Relaxed structures: P63/mcm Nb5N6(0001) on Fm-3m PbTe(111)

3 cells of Nb5N6(0001) on 4 of PbTe(111), with [10-10] along [01-1]; the film is strained by +2.2% and +2.2% in the plane and −1.4% along its normal. The learned potential PET-MAD placed the film on the substrate, for up to three pairs of terminations. DFT then relaxed up to 6 Å on each side of the interface, with the rest of the substrate held and the rest of the film rigid, and the same atoms of each slab alone.

The interface (54 N, 45 Nb, 24 Pb and 24 Te atoms), relaxed in r2SCAN+rVV10:
147
Lattice="4.6017 7.9703 0 -9.2034 0 0 0 0 51.2" pbc="T T F"
Pb -4.591 0.081 6.79
Pb 0.011 0.081 6.79
Te -4.608 2.635 8.276
Te -0.006 2.635 8.276
Te -2.294 6.653 8.26
Te 2.307 6.653 8.26
Pb -6.903 1.402 10.029
Pb -2.301 1.402 10.029
Pb -4.594 5.352 10.356
Pb 0.008 5.352 10.356
Te -4.602 0 12.088
Te 0 0 12.088
Te -2.301 3.985 12.088
Te 2.301 3.985 12.088
Pb -4.602 2.657 13.966
Pb 0 2.657 13.966
Pb -2.301 6.642 13.966
Pb 2.301 6.642 13.966
Te -6.902 1.328 15.845
Te -2.301 1.328 15.845
Te -4.602 5.314 15.845
Te 0 5.314 15.845
Pb -4.602 0 17.724
Pb 0 0 17.724
Pb -2.301 3.985 17.724
Pb 2.301 3.985 17.724
Te -4.602 2.657 19.602
Te 0 2.657 19.602
Te -2.301 6.642 19.602
Te 2.301 6.642 19.602
Pb -6.902 1.328 21.481
Pb -2.301 1.328 21.481
Pb -4.602 5.314 21.481
Pb 0 5.314 21.481
Te 0.027 7.953 23.307
Te -0.006 0.093 23.353
Te -6.933 3.914 23.403
Te -2.339 3.964 23.359
Pb -2.334 6.656 25.074
Pb 2.31 6.673 25.203
Pb 0.149 2.575 25.268
Pb -4.525 2.542 25.409
Te -4.417 5.261 27.019
Te -6.977 1.267 27.12
Te -0.062 6.027 27.152
Te -2.568 0.938 27.346
Pb -1.204 3.413 28.417
Pb 2.154 4.411 28.509
Nb 0.994 1.785 29.691
Nb -3.641 4.553 29.719
Nb 0.934 7.311 29.651
N 0.963 5.542 30.617
N -8.237 0.131 30.698
N -5.12 0.074 30.665
N -2.215 0.111 30.703
N -6.803 2.71 30.682
N -0.522 2.671 30.704
N -3.646 2.869 30.685
N -5.187 5.371 30.678
N -2.219 5.406 30.7
Nb -0.646 0.936 31.987
Nb -6.667 0.967 31.998
Nb -3.687 1.065 31.997
Nb -5.248 3.605 31.986
Nb -2.067 3.637 32.005
Nb 0.91 3.698 31.978
Nb -0.634 6.252 31.958
Nb 2.518 6.297 31.967
Nb -3.707 6.359 31.991
N -8.246 0.132 33.304
N -5.202 0.052 33.289
N -2.185 0.119 33.307
N -0.596 2.714 33.302
N -6.784 2.774 33.297
N -3.644 2.795 33.301
N -5.213 5.373 33.3
N -2.174 5.432 33.302
N 0.949 5.442 33.273
Nb 0.92 1.873 34.485
Nb -3.684 4.531 34.483
Nb 0.913 7.175 34.47
Nb -2.146 1.871 34.576
Nb 2.451 4.537 34.558
Nb -2.143 7.181 34.564
N -6.8 0.96 35.777
N -3.627 0.952 35.779
N -0.603 1.05 35.78
N -2.198 3.617 35.777
N 0.975 3.609 35.779
N -5.205 3.707 35.78
N -3.627 6.266 35.779
N 2.403 6.274 35.777
N -0.603 6.363 35.78
Nb -8.314 0.076 37.093
Nb -5.216 0.147 37.095
Nb -2.103 0.084 37.093
Nb -6.705 2.741 37.093
Nb -3.712 2.733 37.093
Nb -0.614 2.803 37.095
Nb -2.103 5.398 37.093
Nb 0.89 5.39 37.093
Nb -5.216 5.46 37.095
N -6.801 0.96 38.409
N -3.626 0.953 38.408
N -0.605 1.05 38.407
N -2.199 3.617 38.409
N 0.976 3.61 38.408
N -5.207 3.707 38.407
N -3.625 6.267 38.408
N 2.402 6.274 38.409
N -0.605 6.364 38.407
Nb -2.14 1.873 39.661
Nb 0.925 1.873 39.66
Nb -3.677 4.53 39.66
Nb 2.462 4.53 39.661
Nb -2.14 7.186 39.661
Nb 0.925 7.187 39.66
N -8.244 0.138 40.909
N -5.194 0.055 40.911
N -2.191 0.116 40.911
N -0.592 2.712 40.911
N -6.793 2.773 40.911
N -3.642 2.795 40.909
N -5.194 5.368 40.911
N -2.191 5.43 40.911
N 0.96 5.452 40.909
Nb -0.659 0.944 42.209
Nb -6.675 0.967 42.209
Nb -3.688 1.059 42.21
Nb -5.26 3.6 42.209
Nb -2.073 3.623 42.209
Nb 0.914 3.716 42.21
Nb -0.659 6.257 42.209
Nb 2.529 6.28 42.209
Nb -3.688 6.373 42.21
N -5.151 0.062 43.546
N -2.206 0.078 43.54
N -8.265 0.173 43.539
N -6.807 2.734 43.54
N -0.549 2.718 43.546
N -3.663 2.829 43.539
N -5.151 5.375 43.546
N -2.206 5.391 43.54
N 0.939 5.486 43.539
Nb 0.93 1.873 44.399
Nb -3.672 4.53 44.399
Nb 0.93 7.187 44.399

The strained slab of P63/mcm Nb5N6(0001) alone (54 N and 45 Nb atoms), relaxed in r2SCAN+rVV10:
99
Lattice="4.6017 7.9703 0 -9.2034 0 0 0 0 28" pbc="T T F"
Nb 0.932 1.871 6.67
Nb -3.669 4.527 6.67
Nb 0.932 7.184 6.67
N -5.148 0.051 7.562
N -2.205 0.08 7.563
N -8.252 0.171 7.563
N -6.806 2.736 7.563
N -0.547 2.708 7.562
N -3.65 2.828 7.563
N -5.148 5.364 7.562
N -2.205 5.393 7.563
N 0.951 5.485 7.563
Nb -0.655 0.924 8.884
Nb -6.656 0.962 8.889
Nb -3.688 1.06 8.887
Nb -5.257 3.581 8.884
Nb -2.054 3.619 8.889
Nb 0.913 3.717 8.887
Nb -0.655 6.238 8.884
Nb 2.547 6.276 8.889
Nb -3.688 6.374 8.887
N -5.195 0.042 10.192
N -8.248 0.135 10.192
N -2.192 0.107 10.197
N -0.593 2.699 10.192
N -6.793 2.764 10.197
N -3.647 2.792 10.192
N -5.195 5.356 10.192
N -2.191 5.421 10.197
N 0.955 5.449 10.192
Nb 0.912 1.857 11.382
Nb -3.69 4.514 11.382
Nb 0.912 7.171 11.383
Nb -2.152 1.871 11.486
Nb 2.449 4.528 11.486
Nb -2.152 7.185 11.486
N -3.625 0.946 12.685
N -6.797 0.955 12.683
N -0.601 1.044 12.686
N -2.196 3.611 12.683
N 0.977 3.603 12.685
N -5.202 3.701 12.686
N -3.625 6.26 12.685
N 2.406 6.268 12.683
N -0.601 6.357 12.686
Nb -8.311 0.07 13.999
Nb -5.213 0.141 14.001
Nb -2.1 0.078 13.999
Nb -6.702 2.735 13.999
Nb -3.709 2.727 13.999
Nb -0.612 2.797 14.001
Nb -2.1 5.392 13.999
Nb 0.892 5.384 13.999
Nb -5.213 5.454 14.001
N -3.623 0.947 15.314
N -6.798 0.954 15.315
N -0.603 1.044 15.313
N -2.197 3.611 15.315
N 0.979 3.604 15.314
N -5.204 3.701 15.313
N -3.623 6.261 15.314
N 2.405 6.268 15.315
N -0.603 6.358 15.313
Nb -2.138 1.867 16.567
Nb 0.928 1.867 16.566
Nb -3.674 4.524 16.566
Nb 2.464 4.524 16.567
Nb -2.138 7.18 16.567
Nb 0.928 7.181 16.566
N -5.191 0.049 17.817
N -8.241 0.132 17.815
N -2.188 0.11 17.817
N -0.59 2.706 17.817
N -6.79 2.767 17.817
N -3.64 2.789 17.815
N -5.191 5.362 17.817
N -2.188 5.424 17.817
N 0.962 5.446 17.815
Nb -0.656 0.938 19.115
Nb -6.672 0.961 19.115
Nb -3.685 1.053 19.116
Nb -5.258 3.594 19.115
Nb -2.071 3.618 19.115
Nb 0.917 3.71 19.116
Nb -0.656 6.251 19.115
Nb 2.531 6.274 19.115
Nb -3.685 6.367 19.116
N -2.203 0.072 20.446
N -8.262 0.167 20.445
N -6.805 2.728 20.446
N -3.66 2.824 20.445
N -2.203 5.385 20.446
N 0.941 5.48 20.445
N -5.148 0.056 20.452
N -0.547 2.712 20.452
N -5.148 5.369 20.452
Nb 0.932 1.868 21.305
Nb -3.669 4.524 21.305
Nb 0.932 7.181 21.305
